Relaxed crystal structures

Ta5Ru6Rh (Immm), relaxed in r2SCAN:
{"group": "Immm", "cell": {"a": 4.253, "b": 6.854, "c": 12.707}, "sites": [["Ta", "2a", 0, 0, 0], ["Ta", "4i", 0, 0, 0.36], ["Ta", "4j", 0.5, 0, 0.1816], ["Ru", "4h", 0, 0.282, 0.5], ["Ru", "8l", 0, 0.2315, 0.1686], ["Rh", "2d", 0.5, 0, 0.5]]}

Ta5Ru6Rh (Immm), relaxed in PBEsol:
{"group": "Immm", "cell": {"a": 4.223, "b": 6.848, "c": 12.621}, "sites": [["Ta", "2a", 0, 0, 0], ["Ta", "4i", 0, 0, 0.3598], ["Ta", "4j", 0.5, 0, 0.1819], ["Ru", "4h", 0, 0.2814, 0.5], ["Ru", "8l", 0, 0.2324, 0.1683], ["Rh", "2d", 0.5, 0, 0.5]]}
